Relaxed structures: I4/mmm TiAl3(101) on I4/mmm Pt2Si(101)

7 cells of TiAl3(101) on 9 of Pt2Si(101), with [1-5-1] along [1-2-1]; the film is strained by +1.3% and −0.1% in the plane and −0.2% along its normal. The learned potential PET-MAD placed the film on the substrate, for up to three pairs of terminations. DFT then relaxed up to 6 Å on each side of the interface, with the rest of the substrate held and the rest of the film rigid, and the same atoms of each slab alone.

The interface (84 Al, 72 Pt, 36 Si and 28 Ti atoms), relaxed in r2SCAN+rVV10:
220
Lattice="7.8758 7.1388 0 -5.9068 10.7082 0 0 0 38.4" pbc="T T F"
Pt -0.003 5.156 6.543
Pt 3.935 5.156 6.543
Pt -1.972 8.725 6.543
Pt 1.966 8.725 6.543
Pt 5.904 8.725 6.543
Pt -3.941 12.294 6.543
Pt -0.003 12.294 6.543
Pt 3.935 12.294 6.543
Pt 1.966 15.864 6.543
Si -0.001 0.376 7.023
Si -1.97 3.946 7.023
Si 1.968 3.946 7.023
Si -3.939 7.515 7.023
Si -0.001 7.515 7.023
Si 3.936 7.515 7.023
Si -1.97 11.084 7.023
Si 1.968 11.084 7.023
Si -0.001 14.654 7.023
Pt -0.002 2.788 7.983
Pt -1.971 6.358 7.983
Pt 1.967 6.358 7.983
Pt 5.905 6.358 7.983
Pt -3.939 9.927 7.983
Pt -0.002 9.927 7.983
Pt 3.936 9.927 7.983
Pt -1.971 13.497 7.983
Pt 1.967 13.497 7.983
Pt -0.001 0.417 9.559
Pt -1.97 3.987 9.559
Pt 1.968 3.987 9.559
Pt -3.939 7.556 9.559
Pt -0.001 7.556 9.559
Pt 3.937 7.556 9.559
Pt -1.97 11.126 9.559
Pt 1.968 11.126 9.559
Pt -0.001 14.695 9.559
Si -0.001 2.768 10.391
Si -1.969 6.337 10.391
Si 1.968 6.337 10.391
Si 5.906 6.337 10.391
Si -3.939 9.907 10.391
Si -0.001 9.907 10.391
Si 3.937 9.907 10.391
Si -1.969 13.476 10.391
Si 1.968 13.476 10.391
Pt 0 5.122 11.196
Pt 3.938 5.122 11.196
Pt -1.969 8.691 11.196
Pt 1.969 8.691 11.196
Pt 5.907 8.691 11.196
Pt -3.938 12.261 11.196
Pt 0 12.261 11.196
Pt 3.938 12.261 11.196
Pt 1.969 15.83 11.196
Pt 0 2.639 12.838
Pt -1.969 6.208 12.838
Pt 1.969 6.208 12.838
Pt 5.907 6.208 12.838
Pt -3.938 9.778 12.838
Pt 0 9.778 12.838
Pt 3.938 9.778 12.838
Pt -1.969 13.347 12.838
Pt 1.969 13.347 12.838
Si 5.942 8.561 13.639
Si -0.039 5.003 13.662
Si 3.967 5.012 13.668
Si -1.994 8.577 13.704
Si 1.932 8.585 13.652
Si 0.019 12.149 13.672
Si 3.953 12.128 13.705
Si 1.972 15.651 13.743
Si -3.94 12.093 13.775
Pt 1.965 3.781 14.266
Pt 3.898 7.377 14.379
Pt -0.001 0.109 14.482
Pt -1.97 3.759 14.51
Pt -0.054 7.341 14.461
Pt -1.895 10.926 14.491
Pt 1.999 10.923 14.464
Pt -0.042 14.484 14.521
Pt -3.919 7.313 14.552
Pt 5.874 8.431 16.035
Pt 0.314 4.929 16.102
Pt 3.629 4.915 16.091
Pt 1.821 8.542 16.118
Pt 3.973 12.013 16.224
Pt 0.226 12.181 16.181
Pt -2.064 8.671 16.261
Pt -3.902 11.483 16.281
Pt 1.911 15.309 16.275
Si 2.04 3.127 16.497
Si 3.878 7.436 16.732
Si -1.762 4.077 16.902
Si 7.711 7.028 16.915
Si -0.105 7.369 16.865
Si 2.022 10.772 17.009
Si -1.661 10.977 16.988
Si -3.852 7.204 17.058
Si -0.508 14.273 17.06
Pt -0.063 2.426 17.478
Pt 5.711 5.945 17.548
Pt 2.22 12.989 18.197
Pt -4.343 9.385 18.257
Pt 0.005 9.602 18.345
Pt 4.941 9.68 18.39
Pt -2.611 12.974 18.391
Pt -0.655 5.754 18.533
Al 2.649 8.716 18.579
Al 1.641 4.451 18.727
Pt 3.226 6.281 18.67
Al -1.889 8.011 18.811
Al 4.725 12.147 18.899
Al -0.164 12.154 18.865
Al 1.341 15.357 18.978
Al 0.985 1.044 19.168
Ti -1.294 14.734 19.735
Ti 6.052 7.387 19.77
Ti -0.557 3.466 19.927
Ti 1.011 7.15 19.941
Ti -2.497 10.66 19.866
Ti 2.386 10.912 19.898
Ti 3.774 14.373 20.014
Al 2.189 2.701 20.78
Al -5.101 9.705 20.798
Al -0.067 9.79 20.812
Al 4.871 9.792 20.845
Al 1.281 13.402 20.776
Al -1.579 6.159 20.851
Al 3.571 6.288 21.015
Al -1.188 12.378 21.549
Al 0.222 15.945 21.592
Al -0.337 1.508 21.651
Al 0.989 5.099 21.667
Al -2.589 8.689 21.66
Al 2.379 8.774 21.66
Al 3.835 12.299 21.683
Al -1.497 4.077 22.52
Al 3.599 4.116 22.508
Al -0.08 7.67 22.512
Al 5.021 7.747 22.548
Al -3.699 11.262 22.461
Al 1.313 11.307 22.506
Al 2.727 14.822 22.541
Ti -1.198 10.248 23.349
Ti 1.06 3.057 23.381
Ti -2.606 6.646 23.395
Ti 2.439 6.661 23.395
Ti 3.851 10.234 23.393
Ti 0.205 13.819 23.382
Ti 1.636 17.359 23.398
Al 5.002 5.628 24.244
Al 1.33 9.201 24.248
Al -2.302 12.751 24.238
Al -0.065 5.607 24.258
Al -3.709 9.197 24.25
Al 6.416 9.187 24.277
Al 2.738 12.757 24.274
Al 1.077 1.01 25.12
Al 2.484 4.579 25.12
Al -1.173 8.148 25.12
Al 3.89 8.148 25.12
Al 0.234 11.718 25.12
Al 5.297 11.718 25.12
Al 1.64 15.287 25.12
Al -0.043 3.534 25.988
Al -3.7 7.104 25.988
Al 1.363 7.104 25.988
Al 6.426 7.104 25.988
Al -2.293 10.673 25.988
Al 2.77 10.673 25.988
Al -0.887 14.242 25.988
Ti 2.502 2.5 26.861
Ti -1.154 6.069 26.861
Ti 3.909 6.069 26.861
Ti -4.811 9.638 26.861
Ti 0.252 9.638 26.861
Ti 5.315 9.639 26.861
Ti 1.658 13.208 26.861
Al -0.025 1.464 27.719
Al 1.382 5.033 27.719
Al -2.275 8.603 27.719
Al 2.788 8.603 27.719
Al -0.869 12.172 27.719
Al 4.194 12.172 27.719
Al 0.538 15.742 27.719
Al -1.121 3.984 28.579
Al 3.942 3.984 28.579
Al 0.285 7.554 28.579
Al 5.348 7.554 28.579
Al -3.372 11.123 28.579
Al 1.691 11.123 28.579
Al 3.098 14.693 28.579
Al 1.417 2.945 29.413
Al -2.24 6.514 29.413
Al 2.823 6.514 29.413
Al -0.833 10.084 29.413
Al 4.23 10.084 29.413
Al 0.573 13.653 29.413
Al 1.979 17.223 29.413
Ti 0.289 5.48 30.346
Ti 5.352 5.48 30.346
Ti -3.368 9.05 30.346
Ti 1.695 9.05 30.346
Ti 6.758 9.05 30.346
Ti -1.961 12.619 30.346
Ti 3.102 12.619 30.346
Al -2.14 4.414 31.176
Al 2.923 4.414 31.176
Al -0.734 7.984 31.176
Al 4.329 7.984 31.176
Al -4.39 11.553 31.176
Al 0.673 11.553 31.176
Al 2.079 15.122 31.176
Al 0.659 3.259 31.914
Al -2.998 6.828 31.914
Al 2.065 6.828 31.914
Al 7.128 6.828 31.914
Al -1.591 10.398 31.914
Al 3.472 10.398 31.914
Al -0.185 13.967 31.914

The strained slab of I4/mmm TiAl3(101) alone (84 Al and 28 Ti atoms), relaxed in r2SCAN+rVV10:
112
Lattice="7.8758 7.1388 0 -5.9068 10.7082 0 0 0 25.92" pbc="T T F"
Al 0.775 1.247 6.543
Al 2.181 4.817 6.543
Al -1.476 8.386 6.543
Al 3.587 8.386 6.543
Al -0.069 11.955 6.543
Al 4.994 11.955 6.543
Al 1.337 15.525 6.542
Ti -0.253 3.73 7.293
Ti -3.909 7.3 7.293
Ti 1.154 7.3 7.293
Ti 6.217 7.3 7.293
Ti -2.503 10.869 7.293
Ti 2.56 10.869 7.293
Ti -1.096 14.438 7.293
Al 2.29 2.7 8.152
Al -1.367 6.27 8.152
Al 3.696 6.269 8.152
Al -5.023 9.839 8.152
Al 0.04 9.839 8.152
Al 5.103 9.839 8.152
Al 1.446 13.408 8.152
Al -0.268 1.67 9.06
Al 1.138 5.239 9.06
Al -2.518 8.809 9.06
Al 2.545 8.809 9.06
Al -1.112 12.378 9.06
Al 3.951 12.378 9.06
Al 0.295 15.947 9.06
Al -1.366 4.189 9.925
Al 3.697 4.189 9.925
Al 0.04 7.759 9.925
Al 5.103 7.758 9.925
Al -3.616 11.328 9.925
Al 1.447 11.328 9.925
Al 2.853 14.897 9.925
Ti 1.179 3.151 10.805
Ti -2.478 6.72 10.805
Ti 2.585 6.72 10.805
Ti -1.071 10.29 10.805
Ti 3.992 10.29 10.805
Ti 0.335 13.859 10.805
Ti 1.742 17.428 10.805
Al 0.067 5.681 11.673
Al 5.13 5.681 11.673
Al -3.589 9.251 11.673
Al 1.474 9.251 11.673
Al 6.537 9.251 11.673
Al -2.183 12.82 11.673
Al 2.88 12.82 11.673
Al -2.451 4.641 12.541
Al 2.612 4.641 12.541
Al -1.045 8.21 12.541
Al 4.018 8.21 12.541
Al -4.701 11.779 12.541
Al 0.362 11.779 12.541
Al 1.768 15.349 12.541
Al 0.085 3.596 13.409
Al -3.571 7.165 13.409
Al 1.492 7.165 13.409
Al 6.555 7.165 13.409
Al -2.165 10.735 13.409
Al 2.898 10.735 13.409
Al -0.759 14.304 13.409
Ti 2.63 2.561 14.282
Ti -1.026 6.131 14.282
Ti 4.037 6.131 14.282
Ti -4.683 9.7 14.282
Ti 0.38 9.7 14.282
Ti 5.443 9.7 14.282
Ti 1.786 13.269 14.282
Al 0.103 1.526 15.14
Al 1.51 5.095 15.14
Al -2.147 8.664 15.14
Al 2.916 8.664 15.14
Al -0.741 12.234 15.14
Al 4.323 12.234 15.14
Al 0.666 15.803 15.14
Al -0.993 4.046 16
Al 4.07 4.046 16
Al 0.413 7.615 16
Al 5.476 7.615 16
Al -3.244 11.185 16
Al 1.819 11.185 16
Al 3.226 14.754 16
Al 1.545 3.007 16.833
Al -2.112 6.576 16.833
Al 2.951 6.576 16.833
Al -0.705 10.145 16.833
Al 4.358 10.145 16.833
Al 0.701 13.715 16.833
Al 2.107 17.284 16.833
Ti -0.989 1.973 17.767
Ti 0.417 5.542 17.767
Ti 5.48 5.542 17.767
Ti -3.24 9.111 17.767
Ti 1.823 9.111 17.767
Ti -1.833 12.681 17.767
Ti 3.23 12.681 17.767
Al -2.012 4.476 18.597
Al 3.051 4.476 18.597
Al -0.606 8.045 18.597
Al 4.457 8.045 18.597
Al -4.262 11.615 18.597
Al 0.801 11.615 18.597
Al 2.207 15.184 18.597
Al 0.787 3.32 19.334
Al -2.87 6.89 19.334
Al 2.193 6.89 19.334
Al 7.257 6.89 19.334
Al -1.463 10.459 19.334
Al 3.6 10.459 19.334
Al -0.057 14.029 19.334

The interface (84 Al, 72 Pt, 36 Si and 28 Ti atoms), relaxed in r2SCAN+rVV10:
220
Lattice="7.8758 7.1388 0 -5.9068 10.7082 0 0 0 40.32" pbc="T T F"
Pt -0.003 5.156 7.448
Pt 3.935 5.156 7.448
Pt -1.972 8.725 7.448
Pt 1.966 8.725 7.448
Pt 5.904 8.725 7.448
Pt -3.941 12.294 7.448
Pt -0.003 12.294 7.448
Pt 3.935 12.294 7.448
Pt 1.966 15.864 7.448
Si -0.001 0.376 7.927
Si -1.97 3.946 7.927
Si 1.968 3.946 7.927
Si -3.939 7.515 7.927
Si -0.001 7.515 7.927
Si 3.936 7.515 7.927
Si -1.97 11.084 7.927
Si 1.968 11.084 7.927
Si -0.001 14.654 7.927
Pt -0.002 2.788 8.887
Pt -1.971 6.358 8.887
Pt 1.967 6.358 8.887
Pt 5.905 6.358 8.887
Pt -3.939 9.927 8.887
Pt -0.002 9.927 8.887
Pt 3.936 9.927 8.887
Pt -1.971 13.497 8.887
Pt 1.967 13.497 8.887
Pt -0.001 0.417 10.463
Pt -1.97 3.987 10.463
Pt 1.968 3.987 10.463
Pt -3.939 7.556 10.463
Pt -0.001 7.556 10.463
Pt 3.937 7.556 10.463
Pt -1.97 11.126 10.463
Pt 1.968 11.126 10.463
Pt -0.001 14.695 10.463
Si -0.001 2.768 11.296
Si -1.969 6.337 11.296
Si 1.968 6.337 11.296
Si 5.906 6.337 11.296
Si -3.939 9.907 11.296
Si -0.001 9.907 11.296
Si 3.937 9.907 11.296
Si -1.969 13.476 11.296
Si 1.968 13.476 11.296
Pt 0 5.122 12.101
Pt 3.938 5.122 12.101
Pt -1.969 8.691 12.101
Pt 1.969 8.691 12.101
Pt 5.907 8.691 12.101
Pt -3.938 12.261 12.101
Pt 0 12.261 12.101
Pt 3.938 12.261 12.101
Pt 1.969 15.83 12.101
Pt 0 2.639 13.743
Pt -1.969 6.208 13.743
Pt 1.969 6.208 13.743
Pt 5.907 6.208 13.743
Pt -3.938 9.778 13.743
Pt 0 9.778 13.743
Pt 3.938 9.778 13.743
Pt -1.969 13.347 13.743
Pt 1.969 13.347 13.743
Si 0.015 12.117 14.544
Si 1.988 15.712 14.488
Si -0.001 4.984 14.601
Si 3.903 5.004 14.562
Si 1.935 8.557 14.618
Si 5.893 8.563 14.567
Si 3.943 12.119 14.598
Si -3.93 12.158 14.573
Si -1.947 8.521 14.685
Pt -0.024 14.485 15.24
Pt 0.034 0.25 15.338
Pt -3.964 7.317 15.345
Pt -1.982 10.889 15.251
Pt -1.976 3.756 15.406
Pt 1.969 3.755 15.417
Pt 3.91 7.347 15.381
Pt 1.999 10.894 15.383
Pt 0.032 7.277 15.464
Pt -0.118 11.857 16.95
Pt 1.786 15.709 16.857
Pt 4.001 4.897 17.004
Pt 5.939 8.445 17.011
Pt 0.015 4.824 17.128
Pt -3.755 11.978 17.085
Pt -2.083 7.986 17.219
Pt 1.92 8.541 17.232
Pt 3.918 12.137 17.179
Si -1.967 10.365 17.566
Si 0.135 14.2 17.582
Si 3.912 7.264 17.78
Si 5.827 10.732 17.822
Si -5.704 10.823 17.757
Si 1.952 10.876 17.813
Si 3.57 14.445 17.787
Si 2.058 3.604 17.88
Si 0.1 7.075 17.935
Pt -0.004 2.477 18.724
Pt 5.838 6.2 18.741
Pt -1.826 13.373 18.765
Pt 2.152 5.895 18.922
Pt 4.082 9.407 19.072
Pt -1.917 5.655 19.175
Pt -0.554 9.052 19.261
Pt 0.981 12.543 19.361
Pt 2.609 16.123 19.415
Al -2.956 8.101 19.91
Al 3.437 11.807 19.854
Al 0.321 4.592 20.046
Al 1.848 8.209 19.953
Al -1.601 11.328 20.033
Al 7.101 7.819 20.139
Al -0.225 14.915 20.086
Al 4.339 6.957 20.649
Al 5.867 10.475 20.682
Al 2.983 3.436 20.844
Al -0.536 7.026 20.921
Al 0.896 10.512 20.911
Al 2.356 14.06 20.903
Al -4.127 10.509 20.987
Ti 0.6 2.341 21.773
Ti -2.968 5.921 21.779
Ti 2.005 5.925 21.771
Ti 3.459 9.495 21.752
Ti -0.193 12.985 21.825
Ti 1.225 16.538 21.81
Ti -1.601 9.468 21.881
Al 4.549 4.861 22.562
Al 5.987 8.401 22.594
Al -2.733 12.032 22.601
Al 2.418 11.966 22.634
Al -0.443 4.825 22.656
Al -4.074 8.402 22.663
Al 0.997 8.408 22.661
Al 2.055 3.817 23.501
Al -1.565 7.376 23.521
Al 3.5 7.377 23.462
Al -5.241 10.939 23.504
Al -0.149 10.941 23.517
Al 4.918 10.944 23.468
Al 1.264 14.484 23.49
Al 6.022 6.321 24.346
Al -0.449 2.743 24.365
Al 0.976 6.334 24.38
Al -2.699 9.93 24.387
Al 2.398 9.904 24.382
Al -1.29 13.493 24.365
Al 3.798 13.466 24.386
Ti -1.555 5.296 25.243
Ti 3.511 5.299 25.232
Ti -0.15 8.871 25.249
Ti 4.916 8.864 25.23
Ti -3.814 12.434 25.241
Ti 1.258 12.434 25.24
Ti 2.655 15.994 25.25
Al 0.985 4.261 26.116
Al -2.672 7.83 26.116
Al 2.391 7.83 26.116
Al 7.454 7.83 26.116
Al -1.265 11.399 26.116
Al 3.798 11.399 26.116
Al 0.141 14.969 26.116
Al -1.534 3.217 26.983
Al 3.529 3.217 26.983
Al -0.128 6.786 26.983
Al 4.935 6.787 26.983
Al -3.785 10.356 26.983
Al 1.278 10.356 26.983
Al 2.685 13.925 26.983
Al 1.002 2.172 27.851
Al -2.655 5.742 27.851
Al 2.408 5.742 27.851
Al -1.248 9.311 27.851
Al 3.815 9.311 27.851
Al 0.158 12.881 27.851
Al 1.564 16.45 27.851
Ti -0.118 4.711 28.709
Ti 4.945 4.711 28.709
Ti -3.775 8.28 28.709
Ti 1.288 8.28 28.709
Ti 6.351 8.28 28.709
Ti -2.369 11.85 28.709
Ti 2.694 11.85 28.709
Al 2.421 3.675 29.585
Al -1.235 7.244 29.585
Al 3.828 7.244 29.585
Al -4.892 10.814 29.585
Al 0.171 10.814 29.585
Al 5.234 10.814 29.585
Al 1.577 14.383 29.585
Al -0.093 2.631 30.416
Al 1.313 6.2 30.416
Al 6.376 6.2 30.416
Al -2.343 9.769 30.416
Al 2.72 9.769 30.416
Al -0.937 13.339 30.416
Al 4.126 13.339 30.416
Al -1.249 5.175 31.355
Al 3.814 5.175 31.355
Al 0.157 8.744 31.355
Al 5.221 8.744 31.355
Al -3.499 12.314 31.355
Al 1.564 12.314 31.355
Al 2.97 15.883 31.355
Ti -0.1 0.567 32.167
Ti 1.307 4.136 32.167
Ti -2.35 7.705 32.167
Ti 2.713 7.705 32.167
Ti -0.944 11.275 32.167
Ti 4.119 11.275 32.167
Ti 0.463 14.844 32.167
Al -1.12 3.053 32.946
Al 0.286 6.622 32.946
Al 5.349 6.622 32.946
Al -3.371 10.191 32.946
Al 1.692 10.191 32.946
Al -1.964 13.761 32.946
Al 3.099 13.761 32.946

The strained slab of I4/mmm TiAl3(101) alone (84 Al and 28 Ti atoms), relaxed in r2SCAN+rVV10:
112
Lattice="7.8758 7.1388 0 -5.9068 10.7082 0 0 0 25.92" pbc="T T F"
Al 0.258 4.571 6.562
Al -3.398 8.14 6.562
Al 1.665 8.14 6.562
Al 6.728 8.14 6.562
Al -1.992 11.71 6.562
Al 3.071 11.71 6.562
Al -0.586 15.279 6.562
Al 3.072 3.411 7.277
Al -0.585 6.981 7.277
Al 4.478 6.981 7.277
Al -4.242 10.55 7.277
Al 0.821 10.55 7.277
Al 5.884 10.55 7.277
Al 2.228 14.12 7.277
Ti 0.636 2.342 8.116
Ti -3.021 5.911 8.116
Ti 2.042 5.911 8.116
Ti -1.614 9.481 8.116
Ti 3.449 9.481 8.116
Ti -0.208 13.05 8.116
Ti 1.198 16.619 8.116
Al -0.492 4.876 9.067
Al 4.571 4.877 9.067
Al -4.148 8.446 9.067
Al 0.915 8.446 9.067
Al 5.978 8.446 9.067
Al -2.742 12.015 9.067
Al 2.321 12.015 9.067
Al 2.042 3.84 9.894
Al -1.615 7.41 9.894
Al 3.448 7.41 9.894
Al -5.271 10.979 9.894
Al -0.208 10.979 9.894
Al 4.854 10.979 9.894
Al 1.198 14.548 9.894
Al -0.448 2.785 10.766
Al 0.958 6.354 10.766
Al 6.021 6.354 10.766
Al -2.698 9.924 10.766
Al 2.365 9.924 10.766
Al -1.292 13.493 10.766
Al 3.771 13.493 10.766
Ti -1.569 5.319 11.632
Ti 3.494 5.319 11.632
Ti -0.163 8.889 11.632
Ti 4.9 8.889 11.632
Ti -3.82 12.458 11.632
Ti 1.243 12.458 11.632
Ti 2.65 16.027 11.632
Al 0.977 4.282 12.504
Al -2.68 7.852 12.504
Al 2.383 7.852 12.504
Al 7.446 7.852 12.504
Al -1.274 11.421 12.504
Al 3.789 11.421 12.504
Al 0.133 14.99 12.504
Al -1.543 3.239 13.371
Al 3.52 3.239 13.371
Al -0.137 6.808 13.371
Al 4.926 6.808 13.371
Al -3.793 10.377 13.371
Al 1.27 10.377 13.371
Al 2.676 13.947 13.371
Al 0.993 2.194 14.239
Al -2.663 5.763 14.239
Al 2.4 5.763 14.239
Al -1.257 9.333 14.239
Al 3.806 9.333 14.239
Al 0.149 12.902 14.239
Al 1.556 16.472 14.239
Ti -0.127 4.732 15.097
Ti 4.936 4.732 15.097
Ti -3.784 8.302 15.097
Ti 1.279 8.302 15.097
Ti 6.342 8.302 15.097
Ti -2.377 11.871 15.097
Ti 2.686 11.871 15.097
Al 2.413 3.697 15.973
Al -1.244 7.266 15.973
Al 3.819 7.266 15.973
Al -4.901 10.835 15.973
Al 0.162 10.835 15.973
Al 5.225 10.835 15.973
Al 1.569 14.405 15.973
Al -0.102 2.652 16.805
Al 1.305 6.221 16.805
Al 6.368 6.221 16.805
Al -2.352 9.791 16.805
Al 2.711 9.791 16.805
Al -0.945 13.36 16.805
Al 4.118 13.36 16.805
Al -1.257 5.196 17.743
Al 3.806 5.197 17.743
Al 0.149 8.766 17.743
Al 5.212 8.766 17.743
Al -3.508 12.335 17.743
Al 1.555 12.335 17.743
Al 2.962 15.905 17.743
Ti -0.108 0.588 18.555
Ti 1.298 4.158 18.555
Ti -2.358 7.727 18.555
Ti 2.704 7.727 18.555
Ti -0.952 11.296 18.555
Ti 4.111 11.296 18.555
Ti 0.454 14.866 18.555
Al -1.129 3.074 19.334
Al 0.278 6.644 19.334
Al 5.341 6.644 19.334
Al -3.379 10.213 19.334
Al 1.684 10.213 19.334
Al -1.973 13.782 19.334
Al 3.09 13.782 19.334
